Relaxed structures from a DFT study of the fcc Rh(111) / 6 atomic planes of Ta-terminated anti-CdI2-type Ta2N(0001) / fcc Rh(111) junction

They can include metastable forms and reference structures, such as a clean host or a free molecule. Learned potentials proposed many of the starting structures, and made any amorphous part.

The stack (N6Rh40Ta12), relaxed in r2SCAN under constraints:
58
Lattice="5.3581 0 0 -2.679 4.6402 0 0 0 43" pbc="T T F"
Rh 0 1.547 6.5
Rh 2.679 1.547 6.5
Rh -1.34 3.867 6.5
Rh 1.34 3.867 6.5
Rh 1.34 0.773 8.698
Rh 4.019 0.773 8.698
Rh 0 3.093 8.698
Rh 2.679 3.093 8.698
Rh 2.68 0.001 10.865
Rh 5.353 0.002 10.867
Rh -1.335 2.326 10.868
Rh 1.343 2.315 10.868
Rh -0.001 1.55 13.075
Rh 2.716 1.548 13.064
Rh 1.322 3.838 13.063
Rh -1.357 3.901 13.064
Rh 4.068 0.707 15.317
Rh 1.375 0.858 15.316
Rh -0.084 3.092 15.322
Rh 2.684 3.099 15.4
Ta 3.561 1.596 17.518
Ta 0.957 3.102 17.516
Ta -1.792 4.601 17.519
N 2.695 0.007 18.776
N 0.016 1.553 18.769
N 2.696 3.101 18.885
Ta 4.482 0.008 20.057
Ta 1.802 1.555 20.058
Ta -0.875 3.1 20.058
Ta 0.907 0.008 22.404
Ta 3.588 1.554 22.405
Ta 0.907 3.101 22.404
N 2.693 3.101 23.577
N 2.695 0.008 23.686
N 0.016 1.555 23.693
Ta 1.83 1.597 24.943
Ta -0.926 3.105 24.944
Ta 1.825 4.604 24.945
Rh 1.316 0.713 27.146
Rh 4.008 0.862 27.145
Rh 0.111 3.097 27.14
Rh 2.703 3.102 27.062
Rh 0.027 1.555 29.388
Rh 2.669 1.555 29.399
Rh -1.294 3.844 29.398
Rh 1.383 3.906 29.398
Rh 0.032 0.007 31.594
Rh 2.705 0.006 31.597
Rh -1.317 2.321 31.594
Rh 1.362 2.332 31.595
Rh 1.363 0.778 33.764
Rh 4.042 0.778 33.764
Rh 0.024 3.098 33.764
Rh 2.703 3.098 33.764
Rh 0.024 1.552 35.962
Rh 2.703 1.552 35.962
Rh -1.316 3.872 35.962
Rh 1.363 3.872 35.962

The stack (N6Rh40Ta12), relaxed in r2SCAN under constraints:
58
Lattice="5.3581 0 0 -2.679 4.6402 0 0 0 43" pbc="T T F"
Rh 0 1.547 6.5
Rh 2.679 1.547 6.5
Rh -1.34 3.867 6.5
Rh 1.34 3.867 6.5
Rh 1.34 0.773 8.698
Rh 4.019 0.773 8.698
Rh 0 3.093 8.698
Rh 2.679 3.093 8.698
Rh 0.004 0.006 10.865
Rh 1.34 2.321 10.869
Rh 4.012 2.32 10.865
Rh 0.003 4.635 10.865
Rh 2.656 1.518 13.061
Rh -0.018 1.589 13.062
Rh -1.34 3.872 13.075
Rh 1.382 3.867 13.062
Rh 0.043 0.078 15.326
Rh 3.932 2.335 15.325
Rh 0.033 4.575 15.329
Rh 1.336 2.33 15.412
Ta 2.203 0.83 17.52
Ta -0.405 2.335 17.52
Ta 2.199 3.843 17.521
N 4.012 0.791 18.781
N -1.347 3.883 18.773
N 1.335 2.336 18.891
Ta 0.443 0.789 20.064
Ta 3.121 2.339 20.065
Ta 0.438 3.883 20.064
Ta 2.227 0.794 22.412
Ta -0.454 2.339 22.412
Ta 2.224 3.888 22.412
N 1.332 2.341 23.584
N 4.014 0.794 23.702
N -1.346 3.887 23.692
Ta 0.47 0.836 24.951
Ta 3.07 2.344 24.951
Ta 0.464 3.845 24.953
Rh 1.331 2.348 27.07
Rh 2.634 0.108 27.15
Rh -1.262 2.344 27.153
Rh 2.62 4.6 27.153
Rh 1.296 0.804 29.408
Rh 4.011 0.804 29.397
Rh 2.691 3.093 29.407
Rh 0.011 3.155 29.407
Rh -0.01 1.584 31.604
Rh 2.67 1.573 31.603
Rh -1.346 3.898 31.606
Rh 1.339 3.899 31.603
Rh -0.007 0.032 33.773
Rh 2.672 0.032 33.773
Rh -1.346 2.352 33.773
Rh 1.333 2.352 33.773
Rh 1.333 0.806 35.971
Rh 4.012 0.806 35.971
Rh -0.007 3.126 35.971
Rh 2.672 3.126 35.971

The stack (N6Rh40Ta12), relaxed in r2SCAN under constraints:
58
Lattice="5.3581 0 0 -2.679 4.6402 0 0 0 43" pbc="T T F"
Rh 0 1.547 6.5
Rh 2.679 1.547 6.5
Rh -1.34 3.867 6.5
Rh 1.34 3.867 6.5
Rh 1.34 0.773 8.698
Rh 4.019 0.773 8.698
Rh 0 3.093 8.698
Rh 2.679 3.093 8.698
Rh 2.681 0.001 10.865
Rh 5.354 0.002 10.867
Rh -1.334 2.327 10.868
Rh 1.344 2.315 10.867
Rh 2.718 1.549 13.063
Rh 0.002 1.55 13.074
Rh 1.324 3.839 13.062
Rh -1.355 3.902 13.063
Rh 4.071 0.707 15.316
Rh 1.378 0.858 15.318
Rh -0.082 3.093 15.318
Rh 2.684 3.098 15.399
Ta 3.554 1.591 17.517
Ta 0.951 3.097 17.516
Ta -1.798 4.598 17.518
N 2.689 0.003 18.776
N 0.01 1.549 18.767
N 2.69 3.097 18.884
Ta 4.476 0.004 20.057
Ta 1.795 1.551 20.057
Ta -0.882 3.095 20.057
Ta 0.9 0 22.405
Ta 3.577 1.547 22.405
Ta 0.898 3.096 22.404
N 2.684 3.094 23.577
N 2.685 0.002 23.694
N 0.006 1.548 23.686
Ta 1.814 1.594 24.944
Ta -0.935 3.094 24.946
Ta 1.82 4.6 24.945
Rh 1.32 0.693 27.145
Rh 3.985 0.845 27.146
Rh 0.101 3.099 27.142
Rh 2.692 3.093 27.063
Rh 2.695 0.001 29.387
Rh 5.337 0.003 29.398
Rh 1.372 2.29 29.398
Rh -1.307 2.354 29.399
Rh 0.013 1.551 31.596
Rh 2.698 1.55 31.594
Rh -1.329 3.877 31.594
Rh 1.35 3.866 31.593
Rh 1.353 0.779 33.762
Rh 4.032 0.779 33.762
Rh 0.013 3.099 33.762
Rh 2.692 3.099 33.762
Rh 0.013 0.005 35.961
Rh 2.692 0.005 35.961
Rh -1.327 2.326 35.961
Rh 1.353 2.326 35.961

One of the parted halves (N6Rh20Ta12), relaxed in r2SCAN with the first 8 atoms held:
38
Lattice="5.3581 0 0 -2.679 4.6402 0 0 0 43" pbc="T T F"
Rh 0 1.547 6.5
Rh 2.679 1.547 6.5
Rh -1.34 3.867 6.5
Rh 1.34 3.867 6.5
Rh 1.34 0.773 8.698
Rh 4.019 0.773 8.698
Rh 0 3.093 8.698
Rh 2.679 3.093 8.698
Rh 5.352 0 10.868
Rh -1.335 2.324 10.869
Rh 1.343 2.314 10.868
Rh 0.001 4.639 10.866
Rh 0 1.546 13.075
Rh 2.717 1.545 13.065
Rh 1.323 3.836 13.064
Rh -1.358 3.897 13.064
Rh 4.069 0.705 15.32
Rh 1.375 0.852 15.324
Rh -0.083 3.089 15.318
Rh 2.681 3.095 15.4
Ta 3.544 1.586 17.52
Ta 0.941 3.09 17.521
Ta -1.807 4.589 17.523
N 0 1.541 18.768
N 0.001 4.636 18.778
N 2.679 3.089 18.891
Ta 1.785 1.541 20.068
Ta -0.891 3.087 20.069
Ta 1.786 4.638 20.068
Ta 3.575 1.539 22.42
Ta 0.898 3.085 22.422
Ta -1.782 4.631 22.421
N 0.004 1.537 23.64
N 2.685 3.085 23.642
N 0.006 4.631 23.64
Ta 1.792 1.538 24.872
Ta -0.887 3.084 24.873
Ta 1.793 4.631 24.873

One of the parted halves (Rh20), relaxed in r2SCAN with the first 8 atoms held:
20
Lattice="5.3581 0 0 -2.679 4.6402 0 0 0 43" pbc="T T F"
Rh 1.353 0.779 33.762
Rh 4.032 0.779 33.762
Rh 0.013 3.099 33.762
Rh 2.692 3.099 33.762
Rh 0.013 0.005 35.961
Rh 2.692 0.005 35.961
Rh -1.327 2.326 35.961
Rh 1.353 2.326 35.961
Rh 1.358 0.778 27.222
Rh 4.037 0.778 27.222
Rh 0.019 3.098 27.222
Rh 2.698 3.098 27.222
Rh 0.015 0 29.379
Rh 2.694 0 29.379
Rh -1.325 2.32 29.379
Rh 1.354 2.32 29.378
Rh 0.014 1.549 31.573
Rh 2.693 1.549 31.573
Rh -1.326 3.869 31.573
Rh 1.354 3.869 31.573
